Relaxed structures: Fd-3m TiW(100) [bcc (100)] on Fm-3m CdF2(111)

3 cells of TiW(100) on 5 of CdF2(111), with [001] along [1-21]; the film is strained by +3.9% and +0.0% in the plane and −2.4% along its normal. The learned potential PET-MAD placed the film on the substrate, for up to three pairs of terminations. DFT then relaxed up to 6 Å on each side of the interface, with the rest of the substrate held and the rest of the film rigid, and the same atoms of each slab alone.

The interface (30 Cd, 60 F, 24 Ti and 24 W atoms), relaxed in r2SCAN+rVV10:
138
Lattice="0 6.5872 0 -9.5078 -3.2936 0 0 0 43.2" pbc="T T F"
F -9.506 -3.29 6.597
F -7.605 0.004 6.597
F -3.802 0.004 6.597
F -5.703 3.297 6.597
F -1.9 3.297 6.597
Cd -7.603 -2.194 7.375
Cd -9.504 1.1 7.375
Cd -5.701 1.1 7.375
Cd -1.898 1.1 7.375
Cd -3.8 4.394 7.375
F -9.506 -1.096 8.171
F -5.703 -1.096 8.171
F -7.604 2.197 8.171
F -3.801 2.197 8.171
F -1.899 5.491 8.171
F -7.605 -2.195 9.714
F -9.507 1.099 9.714
F -5.704 1.099 9.714
F -1.9 1.099 9.714
F -3.802 4.393 9.714
Cd -5.704 -1.098 10.477
Cd -7.606 2.196 10.477
Cd -3.803 2.196 10.477
Cd 0.001 2.196 10.477
Cd -1.901 5.489 10.477
F -7.607 0 11.259
F -3.803 0 11.259
F 0 0 11.259
F -5.705 3.293 11.259
F -1.902 3.293 11.259
F -5.705 -1.098 12.799
F -7.606 2.196 12.799
F -3.803 2.196 12.799
F 0 2.196 12.799
F -1.902 5.489 12.799
Cd -7.606 0 13.575
Cd -3.803 0 13.575
Cd 0 0 13.575
Cd -5.705 3.294 13.575
Cd -1.902 3.294 13.575
F -7.606 -2.196 14.351
F -5.705 1.098 14.351
F -1.902 1.098 14.351
F -3.803 4.391 14.351
F 0 4.391 14.351
F -7.606 0 15.904
F -3.803 0 15.904
F 0 0 15.904
F -5.705 3.294 15.904
F -1.902 3.294 15.904
Cd -7.606 -2.196 16.68
Cd -5.705 1.098 16.68
Cd -1.902 1.098 16.68
Cd -3.803 4.391 16.68
Cd 0 4.391 16.68
F -5.705 -1.098 17.456
F -7.606 2.196 17.456
F -3.803 2.196 17.456
F 0 2.196 17.456
F -1.902 5.489 17.456
F -7.648 -2.203 18.993
F -5.699 1.099 18.995
F -1.905 1.135 19.045
F -3.741 4.375 18.984
F -0.017 4.375 19.029
Cd -5.702 -1.156 19.692
Cd -7.615 2.24 19.787
Cd -3.808 2.233 19.775
Cd -0.047 2.181 19.812
Cd -1.837 5.49 19.81
F -3.798 -0.053 20.429
F -7.585 -0.006 20.421
F -5.704 3.302 20.522
F 0 0.001 20.628
F -1.922 3.37 20.747
F -5.733 -1.217 22.065
F -9.455 -1.038 22.129
F -3.912 2.114 22.077
F -7.516 2.203 22.115
F -1.909 5.682 22.269
Cd -3.945 -0.052 22.614
Cd -7.531 0.014 22.608
Cd -5.692 3.151 23.088
Cd -1.879 3.428 23.121
Cd -0.157 0.225 23.313
F -8.991 0.963 23.939
F -5.76 0.737 23.96
F -7.297 -1.484 24.337
F -2.913 0.879 24.266
F -4.145 -1.31 24.585
Ti -5.774 -1.921 25.629
Ti -2.135 1.877 25.646
Ti -8.884 1.636 25.718
W -8.85 -1.888 25.89
W -5.749 1.653 25.881
W -2.464 4.639 25.887
Ti -4.081 -0.036 27.225
W -0.926 -0.123 27.319
W -7.196 -0.027 27.337
Ti -7.248 3.211 27.343
W -4.061 3.172 27.295
Ti -0.779 3.222 27.394
Ti -8.803 -1.736 28.836
W -5.631 -1.687 28.833
W -2.489 1.532 28.825
Ti -5.631 1.566 28.832
Ti -2.49 4.874 28.815
W -8.813 1.583 28.878
Ti -7.224 -0.074 30.426
W -4.059 -0.071 30.419
Ti -0.893 -0.064 30.421
W -7.224 3.232 30.425
Ti -4.07 3.229 30.41
W -0.895 3.219 30.436
W -8.815 -1.716 31.966
Ti -5.647 -1.717 31.966
Ti -8.816 1.577 31.966
W -5.646 1.577 31.966
Ti -2.478 1.577 31.966
W -2.477 4.871 31.966
W -7.231 -0.071 33.505
Ti -4.064 -0.068 33.538
W -0.893 -0.071 33.505
Ti -7.233 3.225 33.538
W -4.062 3.223 33.505
Ti -0.894 3.225 33.538
Ti -8.818 -1.718 35.112
W -5.647 -1.717 35.093
W -8.816 1.577 35.093
Ti -5.648 1.576 35.112
W -2.478 1.577 35.093
Ti -2.479 4.87 35.112
W -4.06 -0.066 36.403
W -7.229 3.227 36.403
W -0.89 3.227 36.403
Ti -7.236 -0.073 36.63
Ti -0.897 -0.073 36.63
Ti -4.067 3.221 36.63

The strained slab of Fd-3m TiW(100) [bcc (100)] alone (24 Ti and 24 W atoms), relaxed in r2SCAN+rVV10:
48
Lattice="0 6.5872 0 -9.5078 -3.2936 0 0 0 24" pbc="T T F"
Ti -5.694 -1.696 6.606
Ti -8.864 1.597 6.606
Ti -2.525 1.597 6.606
W -8.863 -1.695 6.847
W -5.693 1.598 6.847
W -2.524 4.892 6.847
W -7.278 -0.049 8.113
Ti -4.109 -0.049 8.052
W -0.939 -0.049 8.113
Ti -7.278 3.245 8.052
W -4.109 3.245 8.113
Ti -0.94 3.245 8.052
Ti -8.862 -1.695 9.635
Ti -5.693 1.598 9.635
Ti -2.524 4.892 9.635
W -5.693 -1.695 9.661
W -8.862 1.598 9.661
W -2.524 1.598 9.661
Ti -7.277 -0.048 11.235
W -4.108 -0.049 11.223
Ti -0.939 -0.048 11.235
W -7.278 3.245 11.222
Ti -4.108 3.246 11.235
W -0.939 3.245 11.222
W -8.862 -1.695 12.767
Ti -5.694 -1.695 12.768
Ti -8.863 1.598 12.768
W -5.693 1.599 12.767
Ti -2.524 1.598 12.768
W -2.523 4.892 12.767
W -7.278 -0.05 14.306
Ti -4.11 -0.047 14.34
W -0.939 -0.05 14.306
Ti -7.279 3.247 14.34
W -4.109 3.244 14.306
Ti -0.941 3.247 14.34
Ti -8.864 -1.696 15.914
W -5.693 -1.696 15.895
W -8.863 1.598 15.895
Ti -5.695 1.597 15.914
W -2.524 1.598 15.895
Ti -2.526 4.891 15.914
W -4.106 -0.045 17.204
W -7.275 3.248 17.204
W -0.937 3.248 17.204
Ti -7.282 -0.052 17.432
Ti -0.944 -0.052 17.432
Ti -4.113 3.242 17.432
